Relaxed structures from a DFT study of the asymmetric 49.1° tilt grain boundary about [111], (0 1 -1)/(-4 5 -1) in fcc Ir

They can include metastable forms and reference structures, such as a clean host or a free molecule. Learned potentials proposed many of the starting structures, and made any amorphous part.

A form of the boundary (Ir207), relaxed in r2SCAN:
207
Lattice="6.6597 0 -0.0015 0 14.257 -0.0009 -2.2405 -5.3715 31.6597" pbc="T T T"
Ir 0 7.128 0
Ir 4.443 8.715 0.032
Ir 2.224 10.301 0.038
Ir 0.001 11.888 0.044
Ir 4.439 13.464 0.018
Ir 4.44 1.582 1.333
Ir 2.218 3.166 1.31
Ir -0.002 4.745 1.332
Ir -0.001 -0.001 1.365
Ir 4.441 6.331 1.355
Ir 2.217 7.921 1.351
Ir 0.002 9.508 1.363
Ir 4.442 11.095 1.404
Ir 2.226 12.674 1.381
Ir 2.223 0.781 2.698
Ir 0.002 2.368 2.68
Ir 4.438 3.954 2.681
Ir 2.215 5.548 2.676
Ir -0.004 7.124 2.694
Ir 4.441 8.724 2.733
Ir 2.223 10.305 2.744
Ir 4.44 13.463 2.738
Ir 0.005 11.882 2.75
Ir 4.441 1.585 4.031
Ir 2.222 3.178 4.007
Ir -0.006 4.738 4.027
Ir 4.433 6.349 4.047
Ir 2.224 7.935 4.049
Ir -0.005 -0.016 4.085
Ir 0.006 9.512 4.056
Ir 2.215 12.668 4.12
Ir 4.435 11.102 4.153
Ir 2.213 0.797 5.382
Ir -0.01 2.36 5.381
Ir 4.453 3.979 5.369
Ir 2.226 5.548 5.357
Ir -0.03 7.114 5.389
Ir 4.415 8.734 5.446
Ir 4.443 -0.809 5.495
Ir -0.008 11.873 5.491
Ir 2.251 10.319 5.554
Ir 2.221 3.19 6.649
Ir 0.009 9.436 6.642
Ir 4.457 1.585 6.733
Ir 0.008 4.763 6.733
Ir 2.205 7.887 6.715
Ir -0.005 -0.031 6.837
Ir 4.43 6.376 6.787
Ir 2.212 12.689 6.855
Ir 4.507 11.073 6.984
Ir 2.231 0.868 8.032
Ir -0.008 2.417 8.083
Ir 4.46 3.999 8.06
Ir 2.213 5.52 8.077
Ir 0.036 7.076 8.056
Ir 4.42 -0.704 8.199
Ir 1.334 10.715 8.36
Ir 5.398 9.143 8.79
Ir 3.342 7.598 9.017
Ir 1.07 -1.117 9.241
Ir 2.348 3.244 9.249
Ir 4.398 1.719 9.332
Ir -0.191 4.862 9.376
Ir 5.506 11.599 9.51
Ir 3.286 10.077 9.869
Ir 1.087 8.532 10.122
Ir 1.054 1.343 10.327
Ir 5.573 -0.195 10.545
Ir 5.526 7.023 10.454
Ir 3.27 5.41 10.612
Ir 3.317 -1.617 10.678
Ir 1.069 11.091 11
Ir 1.091 3.902 11.293
Ir 5.527 9.576 11.379
Ir 5.56 2.399 11.483
Ir 3.293 8.009 11.621
Ir 3.318 0.883 11.677
Ir 1.095 6.469 11.934
Ir 1.123 -0.679 11.97
Ir 5.501 4.95 12.165
Ir 5.524 12.079 12.289
Ir 3.348 3.435 12.548
Ir 3.292 10.571 12.533
Ir 1.093 9.026 12.84
Ir 1.133 1.88 12.93
Ir 5.535 7.503 13.114
Ir 5.545 0.367 13.204
Ir 3.322 -1.155 13.44
Ir 3.316 5.987 13.378
Ir 1.103 4.457 13.809
Ir 1.1 11.565 13.755
Ir 5.534 10.044 14.038
Ir 5.544 2.923 14.096
Ir 3.306 8.535 14.315
Ir 3.33 1.387 14.379
Ir 1.083 6.995 14.621
Ir 1.11 -0.154 14.667
Ir 5.549 -1.669 14.934
Ir 5.527 5.468 14.91
Ir 3.321 3.938 15.215
Ir 3.313 11.072 15.206
Ir 1.086 9.542 15.523
Ir 1.11 2.398 15.595
Ir 5.518 8.01 15.797
Ir -1.106 0.873 15.862
Ir 3.326 -0.658 16.135
Ir 3.302 6.485 16.064
Ir 1.09 4.945 16.444
Ir 1.098 -2.188 16.453
Ir -1.115 3.416 16.749
Ir -1.137 10.552 16.724
Ir 3.328 1.888 17.038
Ir 3.302 9.037 16.992
Ir 1.106 0.348 17.344
Ir 1.082 7.496 17.28
Ir -1.122 -1.161 17.621
Ir -1.132 5.961 17.563
Ir 3.312 -2.682 17.904
Ir 3.309 4.427 17.85
Ir 1.089 10.038 18.219
Ir 1.096 2.896 18.281
Ir -1.123 1.381 18.545
Ir -1.133 8.517 18.455
Ir 3.279 7.003 18.729
Ir 3.319 -0.143 18.819
Ir 1.12 -1.688 19.126
Ir 1.064 5.448 19.111
Ir -1.112 -3.195 19.369
Ir -1.089 3.933 19.494
Ir 3.316 2.415 19.725
Ir 3.289 9.562 19.689
Ir 1.119 0.875 20.038
Ir 1.094 8 19.982
Ir -1.149 6.484 20.176
Ir -1.115 -0.693 20.279
Ir 3.321 4.982 20.366
Ir 3.343 -2.207 20.658
Ir 1.142 3.474 21.047
Ir 1.095 10.5 20.981
Ir -1.161 9.079 21.114
Ir -1.114 1.86 21.205
Ir 3.358 7.54 21.332
Ir 3.325 0.352 21.537
Ir 1.125 -1.193 21.79
Ir -1.094 -2.716 22.149
Ir 4.603 4.022 22.283
Ir 0.014 7.165 22.327
Ir 2.064 5.64 22.41
Ir 3.341 10 22.417
Ir 1.07 1.286 22.642
Ir -0.986 -0.259 22.869
Ir 3.078 -1.832 23.299
Ir -0.008 9.587 23.46
Ir 4.376 1.808 23.603
Ir 2.199 3.363 23.582
Ir -0.048 4.885 23.599
Ir 4.42 6.467 23.576
Ir 2.181 8.015 23.627
Ir -0.095 -2.19 24.675
Ir 2.2 -3.805 24.804
Ir 4.417 8.915 24.821
Ir 2.207 0.997 24.943
Ir -0.019 2.508 24.871
Ir 4.403 4.121 24.926
Ir -0.045 7.298 24.926
Ir 4.403 -0.552 25.017
Ir 2.191 5.693 25.01
Ir 2.161 -1.435 26.105
Ir 4.42 -2.99 26.167
Ir -0.003 0.149 26.213
Ir -0.032 9.693 26.164
Ir 4.442 1.77 26.27
Ir 2.186 3.335 26.302
Ir -0.041 4.905 26.29
Ir 4.422 6.523 26.277
Ir 2.199 8.087 26.277
Ir 2.197 -3.784 27.539
Ir -0.023 -2.219 27.506
Ir 4.406 -0.628 27.603
Ir 2.188 0.949 27.61
Ir -0.021 2.535 27.612
Ir 4.418 4.146 27.632
Ir -0.03 7.298 27.628
Ir 4.416 8.899 27.574
Ir 2.19 5.706 27.652
Ir -0.028 -4.58 28.92
Ir 4.407 -2.999 28.909
Ir 2.189 -1.421 28.915
Ir -0.029 0.16 28.926
Ir 4.416 1.759 28.965
Ir 2.197 3.335 28.983
Ir -0.026 4.93 28.978
Ir 4.41 6.516 28.979
Ir 2.189 8.102 28.961
Ir 2.186 -3.79 30.278
Ir -0.03 -2.212 30.255
Ir 4.41 -0.624 30.296
Ir 2.195 0.962 30.307
Ir -0.029 2.552 30.304
Ir 4.414 4.139 30.327
Ir 2.194 5.718 30.348
Ir -0.029 7.302 30.326
Ir 4.413 8.884 30.294
Ir -0.027 -4.58 31.641
Ir 4.411 -3.004 31.615
Ir 2.188 -1.417 31.621
Ir -0.031 0.169 31.627

A form of the boundary (Ir203), relaxed in r2SCAN:
203
Lattice="6.6597 0 -0.0003 0 14.257 0.0063 -2.2896 -2.9055 31.0862" pbc="T T T"
Ir 0 0 0
Ir 4.442 1.587 0.035
Ir 2.222 3.175 0.006
Ir 0.004 4.754 0.01
Ir 4.441 6.336 0.004
Ir 2.221 5.54 1.347
Ir -0.004 7.123 1.348
Ir 2.215 10.292 1.327
Ir -0.003 11.88 1.309
Ir 4.444 13.471 1.347
Ir 2.226 0.8 1.354
Ir 0.002 2.384 1.392
Ir 4.439 3.964 1.378
Ir 4.437 8.701 1.363
Ir 0.007 0.013 2.699
Ir 2.228 3.163 2.74
Ir 0.002 4.744 2.729
Ir 4.436 6.333 2.729
Ir 2.209 7.911 2.697
Ir -0.007 9.49 2.697
Ir 4.438 11.091 2.697
Ir 2.225 12.676 2.66
Ir 4.449 1.604 2.768
Ir 2.217 10.3 4.01
Ir -0.024 11.885 4.014
Ir 2.263 0.805 4.102
Ir 0.004 2.378 4.109
Ir 4.44 3.967 4.098
Ir 2.219 5.533 4.063
Ir -0.006 7.105 4.067
Ir 4.433 8.721 4.064
Ir 4.443 13.484 4.059
Ir 0.06 -0.001 5.334
Ir 2.192 12.694 5.306
Ir -0.013 4.736 5.442
Ir 4.448 6.36 5.422
Ir 2.226 7.925 5.374
Ir -0.028 9.494 5.41
Ir 4.428 11.114 5.395
Ir 2.207 3.145 5.468
Ir 4.438 1.543 5.57
Ir 0.028 11.809 6.625
Ir 2.2 5.599 6.715
Ir 2.185 10.265 6.688
Ir 4.444 3.975 6.82
Ir 0.005 7.188 6.799
Ir 4.425 8.801 6.821
Ir 2.211 0.731 6.939
Ir -0.032 2.268 6.964
Ir 5.349 -0.294 7.389
Ir 3.339 12.467 7.534
Ir 2.2 3.303 8.123
Ir 4.434 6.437 8.094
Ir 2.224 7.995 8.128
Ir 0.01 9.547 8.13
Ir -0.037 4.841 8.154
Ir 4.321 1.809 8.432
Ir 1.077 13.17 8.604
Ir 5.46 11.716 8.922
Ir 3.325 10.131 9.07
Ir 2.308 5.734 9.325
Ir 1.064 1.381 9.431
Ir 4.361 4.23 9.45
Ir -0.24 7.318 9.444
Ir 5.503 -0.102 9.908
Ir 3.247 12.601 10.092
Ir 1.078 11.013 10.268
Ir 1.033 3.848 10.448
Ir 5.516 9.515 10.55
Ir 5.537 2.346 10.737
Ir 3.231 7.925 10.717
Ir 3.275 0.887 10.913
Ir 1.074 -0.663 11.258
Ir 1.07 6.418 11.395
Ir 5.529 4.914 11.609
Ir 5.512 12.067 11.563
Ir 3.286 10.497 11.747
Ir 3.295 3.412 11.82
Ir 1.078 8.978 12.062
Ir 1.096 1.857 12.151
Ir 5.483 7.467 12.291
Ir 5.502 0.343 12.512
Ir 3.281 -1.171 12.737
Ir 3.318 5.957 12.693
Ir 1.074 11.525 12.996
Ir 1.105 4.402 13.071
Ir 5.516 10.001 13.249
Ir 5.523 2.886 13.387
Ir 3.295 8.498 13.515
Ir 3.295 1.365 13.647
Ir 1.076 -0.172 13.945
Ir 1.071 6.968 13.929
Ir 5.513 5.438 14.219
Ir 5.515 12.557 14.204
Ir 3.306 3.905 14.509
Ir 3.288 11.04 14.457
Ir 1.067 9.499 14.771
Ir 1.083 2.368 14.858
Ir 5.505 7.975 15.055
Ir 5.529 0.851 15.154
Ir 3.296 -0.67 15.414
Ir 3.284 6.458 15.356
Ir 1.084 4.907 15.731
Ir 1.073 12.035 15.673
Ir -1.16 10.514 15.933
Ir -1.137 3.39 16.033
Ir 3.285 8.997 16.23
Ir 3.302 1.867 16.316
Ir 1.08 0.325 16.631
Ir 1.063 7.46 16.578
Ir -1.147 -1.192 16.883
Ir -1.145 5.927 16.868
Ir 3.292 11.537 17.142
Ir 3.297 4.398 17.159
Ir 1.073 10.001 17.441
Ir 1.073 2.867 17.572
Ir -1.155 8.479 17.701
Ir -1.148 1.365 17.838
Ir 3.263 6.963 18.017
Ir 3.294 -0.159 18.091
Ir 1.05 5.409 18.395
Ir 1.087 12.536 18.351
Ir -1.134 11.022 18.575
Ir -1.114 3.898 18.796
Ir 3.272 9.508 18.937
Ir 3.291 2.387 19.025
Ir 1.082 0.869 19.34
Ir 1.073 7.953 19.267
Ir -1.144 -0.701 19.524
Ir -1.161 6.451 19.479
Ir 3.298 4.947 19.692
Ir 3.295 12.029 19.83
Ir 1.093 10.479 20.174
Ir 1.138 3.44 20.371
Ir -1.168 9.019 20.35
Ir -1.148 1.85 20.537
Ir 3.336 7.517 20.64
Ir 3.29 0.353 20.82
Ir 1.122 -1.235 20.996
Ir -1.135 11.468 21.18
Ir 4.608 4.048 21.643
Ir 0.008 7.136 21.638
Ir 3.305 9.984 21.657
Ir 2.06 5.631 21.762
Ir 1.043 1.234 22.017
Ir -1.091 -0.351 22.166
Ir 3.292 -1.804 22.483
Ir 0.048 9.556 22.655
Ir 4.406 6.525 22.934
Ir 4.359 1.818 22.958
Ir 2.144 3.37 22.96
Ir -0.066 4.928 22.993
Ir 2.168 8.062 22.964
Ir 1.029 -1.102 23.553
Ir -0.98 11.659 23.698
Ir 4.401 9.097 24.123
Ir 2.157 10.635 24.148
Ir -0.056 2.564 24.266
Ir 4.363 4.177 24.289
Ir -0.075 7.39 24.267
Ir 2.183 1.101 24.399
Ir 2.169 5.766 24.373
Ir 4.34 -0.444 24.462
Ir -0.07 9.822 25.517
Ir 4.382 6.629 25.645
Ir 2.162 8.22 25.619
Ir -0.059 0.251 25.692
Ir 4.397 1.871 25.677
Ir 2.142 3.44 25.713
Ir -0.08 5.005 25.666
Ir 2.177 -1.329 25.782
Ir 4.309 11.367 25.754
Ir -0.075 -2.119 27.028
Ir -0.065 2.644 27.024
Ir 4.375 4.26 27.021
Ir 2.149 5.832 27.025
Ir -0.072 7.398 26.989
Ir 4.365 8.987 26.978
Ir 2.105 10.56 26.985
Ir 4.392 -0.519 27.073
Ir 2.151 1.066 27.077
Ir 2.14 8.202 28.347
Ir -0.08 9.761 28.32
Ir 2.144 -1.311 28.427
Ir -0.069 0.274 28.39
Ir 4.375 1.875 28.39
Ir 2.16 3.454 28.39
Ir -0.067 5.033 28.359
Ir 4.366 6.621 28.359
Ir 4.361 11.352 28.388
Ir -0.075 -2.106 29.74
Ir -0.068 2.664 29.725
Ir 4.373 4.243 29.74
Ir 2.148 5.826 29.74
Ir -0.07 7.401 29.71
Ir 4.367 8.981 29.696
Ir 2.142 10.566 29.734
Ir 4.372 -0.515 29.778
Ir 2.154 1.073 29.76
Ir -0.072 5.029 31.083
Ir 4.364 6.612 31.077
Ir 2.147 8.19 31.082
Ir -0.073 9.778 31.053

A form of the boundary (Ir206), relaxed in r2SCAN:
206
Lattice="6.6597 0 0.0019 0 14.257 -0.0029 -2.2821 -2.6207 31.5568" pbc="T T T"
Ir 1.112 0.396 0.7
Ir 5.552 1.986 0.686
Ir 3.331 3.567 0.698
Ir 1.108 5.149 0.682
Ir 5.551 6.731 0.674
Ir 3.332 8.314 0.667
Ir 1.108 9.899 0.687
Ir 5.543 11.488 0.664
Ir 3.328 13.068 0.68
Ir 3.332 1.191 2.019
Ir 5.559 4.355 2.043
Ir 3.331 5.934 2.04
Ir 1.112 7.522 2.039
Ir 5.547 9.109 2.028
Ir 3.328 10.686 2.023
Ir 1.106 12.275 2.029
Ir 5.545 13.866 2.013
Ir 1.114 2.778 2.059
Ir 1.103 0.403 3.398
Ir 5.557 1.988 3.4
Ir 3.337 3.562 3.407
Ir 1.114 5.141 3.391
Ir 5.559 6.725 3.382
Ir 3.336 8.304 3.377
Ir 1.11 9.9 3.381
Ir 5.544 11.495 3.364
Ir 3.321 13.062 3.366
Ir 5.549 -0.387 4.709
Ir 3.327 1.196 4.689
Ir 3.334 5.929 4.743
Ir 1.134 7.539 4.731
Ir 5.553 9.127 4.727
Ir 3.314 10.67 4.73
Ir 1.088 12.273 4.748
Ir 1.104 2.78 4.824
Ir 5.548 4.358 4.759
Ir 5.55 6.786 6.047
Ir 3.288 13.014 6.046
Ir 1.085 0.393 6.111
Ir 1.143 5.158 6.106
Ir 3.341 8.339 6.12
Ir 1.092 9.92 6.094
Ir 5.55 11.45 6.086
Ir 5.584 1.996 6.221
Ir 3.336 3.541 6.18
Ir 3.364 1.06 7.236
Ir 5.517 -0.482 7.333
Ir 5.575 4.454 7.434
Ir 1.128 7.562 7.412
Ir 3.324 10.681 7.448
Ir 3.334 5.995 7.477
Ir 5.586 9.136 7.46
Ir 1.122 2.795 7.61
Ir 1.111 12.21 7.565
Ir 1.073 5.295 8.727
Ir 5.693 6.867 8.663
Ir 3.386 12.995 8.714
Ir 3.014 8.507 8.805
Ir 5.526 11.377 8.844
Ir 4.535 2.57 8.861
Ir 2.067 0.935 9.323
Ir -0.017 -0.556 9.541
Ir 4.368 5 9.768
Ir 2.193 10.779 9.854
Ir 2.211 3.434 10.029
Ir -0.108 9.144 10.077
Ir -0.056 1.992 10.261
Ir 4.406 0.427 10.609
Ir 4.404 7.572 10.692
Ir 2.205 6.048 10.909
Ir 2.191 13.201 10.998
Ir -0.021 4.55 11.134
Ir -0.008 11.652 11.177
Ir 4.424 10.194 11.33
Ir 4.414 2.995 11.488
Ir 2.143 8.641 11.534
Ir 2.189 1.488 11.881
Ir -0.003 7.115 12.012
Ir -0.054 -0.045 12.115
Ir 4.446 5.549 12.377
Ir 4.416 12.675 12.398
Ir 2.224 11.127 12.606
Ir 2.195 4.043 12.696
Ir -0.021 9.637 12.88
Ir -0.038 2.518 12.968
Ir 4.412 8.119 13.236
Ir 4.427 0.978 13.301
Ir 2.194 6.599 13.533
Ir 2.2 -0.555 13.595
Ir -0.016 5.066 13.832
Ir -0.033 12.184 13.852
Ir 4.408 10.633 14.103
Ir 4.425 3.536 14.186
Ir 2.197 9.112 14.407
Ir 2.195 2.011 14.484
Ir -0.023 7.598 14.709
Ir -0.025 0.491 14.788
Ir 4.419 6.083 15.037
Ir 4.407 -1.061 15.054
Ir 2.197 4.55 15.344
Ir 2.192 11.66 15.309
Ir -0.028 3.025 15.635
Ir -0.023 10.137 15.584
Ir 4.415 8.605 15.922
Ir 4.409 1.493 15.973
Ir 2.195 -0.03 16.248
Ir 2.19 7.08 16.213
Ir -0.032 5.547 16.52
Ir -0.02 12.691 16.503
Ir 4.41 4.032 16.848
Ir 4.412 11.139 16.769
Ir 2.19 2.518 17.15
Ir 2.192 9.619 17.073
Ir -0.038 8.094 17.371
Ir -0.021 0.997 17.454
Ir 4.42 -0.554 17.705
Ir 4.403 6.564 17.725
Ir 2.193 5.031 18.023
Ir 2.187 12.185 17.962
Ir -0.025 3.511 18.321
Ir -0.041 10.652 18.256
Ir 4.425 9.112 18.589
Ir 4.408 1.993 18.677
Ir 2.192 7.587 18.861
Ir 2.163 0.503 18.951
Ir -0.029 -1.045 19.159
Ir -0.059 6.081 19.18
Ir 4.441 11.675 19.442
Ir 4.39 4.515 19.545
Ir 2.198 10.142 19.676
Ir 2.243 2.989 20.023
Ir -0.027 8.635 20.068
Ir -0.037 1.436 20.227
Ir 4.395 -0.022 20.379
Ir 4.408 7.08 20.423
Ir 2.196 -1.571 20.559
Ir 2.182 5.582 20.648
Ir -0.017 4.058 20.865
Ir -0.019 11.203 20.947
Ir 4.443 9.638 21.295
Ir 4.495 2.486 21.48
Ir 2.176 8.196 21.528
Ir 2.194 0.851 21.703
Ir 0.019 6.63 21.789
Ir 4.404 12.186 22.016
Ir 2.32 10.695 22.234
Ir -1.14 0.253 22.713
Ir -0.148 9.06 22.696
Ir 1.001 -1.365 22.843
Ir 1.373 3.123 22.752
Ir 3.314 6.335 22.83
Ir -1.306 4.763 22.894
Ir 3.264 8.835 23.947
Ir 3.276 -0.58 23.992
Ir 1.063 0.949 24.109
Ir -1.199 2.494 24.097
Ir 3.259 4.068 24.145
Ir 1.053 5.635 24.079
Ir -1.188 7.176 24.123
Ir -1.13 12.112 24.224
Ir 1.023 10.57 24.321
Ir -1.197 9.634 25.336
Ir 1.046 3.291 25.437
Ir 1.051 8.089 25.377
Ir 3.302 11.237 25.446
Ir 1.099 -1.384 25.511
Ir -1.163 0.18 25.471
Ir 3.295 1.71 25.463
Ir -1.163 4.844 25.51
Ir 3.244 6.472 25.45
Ir 3.283 8.85 26.732
Ir 3.299 -0.643 26.809
Ir 1.072 0.96 26.827
Ir -1.166 2.503 26.83
Ir 3.253 4.091 26.826
Ir 1.053 5.701 26.813
Ir -1.161 7.272 26.798
Ir -1.162 12.017 26.848
Ir 1.06 10.434 26.868
Ir 1.066 -1.432 28.191
Ir -1.157 0.135 28.193
Ir 3.277 1.73 28.176
Ir 1.051 3.326 28.18
Ir -1.172 4.905 28.175
Ir 3.273 6.489 28.166
Ir 1.05 8.068 28.15
Ir -1.17 9.642 28.157
Ir 3.284 11.227 28.159
Ir -1.158 -2.236 29.544
Ir 3.281 -0.645 29.528
Ir 1.059 0.944 29.534
Ir -1.16 2.521 29.529
Ir 3.275 4.108 29.517
Ir 1.056 5.696 29.517
Ir -1.172 7.275 29.514
Ir 3.273 8.852 29.498
Ir 1.055 10.439 29.538
Ir 1.059 -1.438 30.877
Ir -1.156 0.142 30.893
Ir 3.279 1.731 30.87
Ir 1.055 3.316 30.89
Ir -1.164 4.899 30.883
Ir 3.279 6.481 30.874
Ir 1.055 8.063 30.859
Ir -1.166 9.644 30.871
Ir 3.275 11.234 30.857

A form of the boundary (Ir202), relaxed in r2SCAN:
202
Lattice="6.6597 0 -0.0009 0 14.257 -0.0039 -0.0012 5.1238 30.9058" pbc="T T T"
Ir 5.551 1.979 0.642
Ir 1.115 0.393 0.682
Ir 3.329 3.558 0.657
Ir 1.104 5.139 0.658
Ir 5.547 6.731 0.686
Ir 3.33 8.322 0.674
Ir 1.113 9.898 0.668
Ir 5.549 11.494 0.714
Ir 3.338 13.069 0.698
Ir 3.337 1.179 2.018
Ir 1.111 2.762 2.012
Ir 5.551 4.352 2.043
Ir 3.323 5.942 2.02
Ir 1.103 7.517 2.01
Ir 5.55 9.12 2.044
Ir 5.554 13.861 2.041
Ir 3.336 10.7 2.052
Ir 1.114 12.274 2.055
Ir 5.555 1.985 3.351
Ir 3.328 3.579 3.357
Ir 1.103 5.129 3.373
Ir 5.542 6.744 3.379
Ir 3.331 8.327 3.362
Ir 1.113 9.905 3.354
Ir 3.326 13.065 3.419
Ir 1.11 14.639 3.393
Ir 5.546 11.504 3.46
Ir 3.328 1.214 4.687
Ir 1.107 2.759 4.722
Ir 5.558 4.378 4.738
Ir 3.332 5.936 4.703
Ir 1.081 7.49 4.71
Ir 5.524 9.13 4.755
Ir 1.106 12.261 4.798
Ir 5.561 13.856 4.789
Ir 3.37 10.723 4.871
Ir 1.133 9.816 5.925
Ir 3.31 8.279 6.01
Ir 5.572 2.002 6.056
Ir 3.334 3.589 6.053
Ir 1.103 5.146 6.109
Ir 5.551 6.752 6.103
Ir 3.334 13.112 6.124
Ir 1.105 14.64 6.137
Ir 5.617 11.465 6.27
Ir 3.368 1.266 7.309
Ir 1.085 2.841 7.425
Ir 3.3 5.89 7.426
Ir 1.156 7.434 7.365
Ir 5.571 4.444 7.509
Ir 5.524 13.969 7.479
Ir 2.473 11.132 7.592
Ir 6.521 9.537 8.044
Ir 4.472 8.029 8.249
Ir 2.188 13.548 8.491
Ir 5.474 2.109 8.615
Ir 6.635 12.002 8.747
Ir 3.437 3.758 8.866
Ir 1.073 5.124 8.942
Ir 4.415 10.496 9.098
Ir 2.213 8.948 9.344
Ir 2.178 1.706 9.552
Ir 6.647 7.428 9.703
Ir 0.048 14.458 9.783
Ir 4.438 5.888 9.86
Ir 4.441 13.035 9.911
Ir 2.193 11.489 10.234
Ir 0.136 2.937 10.601
Ir 6.651 9.985 10.614
Ir 4.412 8.419 10.841
Ir 4.428 15.542 10.912
Ir 2.221 6.802 11.061
Ir 2.259 13.985 11.197
Ir 0.009 5.361 11.384
Ir 6.649 12.487 11.511
Ir 4.386 3.851 11.58
Ir 4.418 10.983 11.758
Ir 2.221 9.415 12.038
Ir 2.249 2.318 12.069
Ir 0.005 7.913 12.338
Ir 0.011 15.05 12.376
Ir 4.434 6.373 12.553
Ir 4.451 13.511 12.674
Ir 2.211 4.843 12.887
Ir 2.221 11.951 12.962
Ir 0 3.338 13.201
Ir 6.655 10.455 13.252
Ir 4.432 8.932 13.522
Ir 4.457 16.07 13.522
Ir 2.222 7.377 13.784
Ir 2.23 14.524 13.863
Ir 6.652 5.869 14.087
Ir 0.012 12.999 14.149
Ir 4.429 4.35 14.357
Ir 4.44 11.469 14.436
Ir 2.223 2.82 14.725
Ir 2.216 9.933 14.711
Ir 6.649 8.407 14.991
Ir 0.005 15.544 15.033
Ir 4.431 6.88 15.273
Ir 4.446 14.012 15.331
Ir 2.209 5.36 15.576
Ir 2.223 12.492 15.634
Ir 6.649 3.828 15.875
Ir 0.005 10.965 15.917
Ir 4.439 9.439 16.197
Ir 4.431 16.553 16.182
Ir 2.214 7.903 16.471
Ir 2.225 15.022 16.551
Ir 6.643 6.373 16.758
Ir 0.003 13.503 16.821
Ir 4.425 4.848 17.044
Ir 4.432 11.995 17.123
Ir 2.198 3.302 17.385
Ir 2.223 10.44 17.385
Ir -0.001 8.917 17.655
Ir 6.655 16.034 17.706
Ir 4.433 7.421 17.945
Ir 4.444 14.529 18.02
Ir 2.203 5.861 18.234
Ir 2.221 12.999 18.354
Ir 6.644 4.322 18.531
Ir 6.649 11.46 18.569
Ir 4.405 17.054 18.838
Ir 4.433 9.957 18.869
Ir 2.237 8.389 19.149
Ir 2.269 15.521 19.327
Ir 0.006 6.885 19.397
Ir 6.645 14.012 19.524
Ir 4.395 5.388 19.71
Ir 4.434 12.57 19.846
Ir 2.227 3.83 19.995
Ir 2.242 10.954 20.066
Ir 0.003 9.388 20.293
Ir 6.518 16.435 20.306
Ir 4.462 7.883 20.673
Ir 2.214 6.338 20.996
Ir 2.217 13.484 21.047
Ir 6.606 4.914 21.124
Ir 0.007 11.944 21.204
Ir 4.477 17.666 21.355
Ir 4.441 10.425 21.563
Ir 2.24 8.876 21.809
Ir 5.582 14.248 21.966
Ir 3.217 15.614 22.041
Ir 0.019 7.371 22.16
Ir 1.181 17.263 22.292
Ir 4.466 5.824 22.416
Ir 2.182 11.343 22.658
Ir 0.133 9.835 22.863
Ir 4.181 8.24 23.316
Ir 1.13 5.403 23.428
Ir 1.083 14.928 23.399
Ir 5.499 11.939 23.543
Ir 3.354 13.483 23.481
Ir 5.57 16.531 23.482
Ir 3.286 18.106 23.598
Ir 1.038 7.907 24.637
Ir 5.55 4.732 24.77
Ir 3.321 6.26 24.783
Ir 1.103 12.62 24.804
Ir 5.551 14.227 24.798
Ir 3.345 11.093 24.897
Ir 3.32 15.783 24.854
Ir 1.082 17.371 24.851
Ir 5.521 9.557 24.982
Ir 3.285 8.649 26.036
Ir 1.094 5.516 26.118
Ir 5.549 7.111 26.11
Ir 1.13 10.243 26.153
Ir 5.574 11.882 26.198
Ir 3.323 13.436 26.204
Ir 1.097 14.994 26.17
Ir 5.547 16.613 26.185
Ir 3.326 18.158 26.22
Ir 1.109 7.868 27.447
Ir 5.545 4.733 27.514
Ir 3.329 6.307 27.488
Ir 3.323 11.045 27.545
Ir 1.112 12.629 27.529
Ir 5.551 14.243 27.535
Ir 3.326 15.793 27.55
Ir 5.541 9.467 27.554
Ir 1.099 17.387 27.556
Ir 1.1 5.511 28.867
Ir 5.54 7.098 28.852
Ir 3.319 8.673 28.855
Ir 1.104 10.252 28.864
Ir 5.551 11.855 28.897
Ir 3.331 13.43 28.887
Ir 1.103 15.02 28.864
Ir 5.544 16.61 28.895
Ir 3.317 18.193 28.889
Ir 3.317 6.303 30.209
Ir 1.106 7.879 30.193
Ir 5.542 9.474 30.239
Ir 3.325 11.051 30.233
Ir 1.108 12.642 30.221
Ir 5.55 14.233 30.249
Ir 5.54 18.979 30.225
Ir 3.325 15.814 30.25
Ir 1.103 17.393 30.265
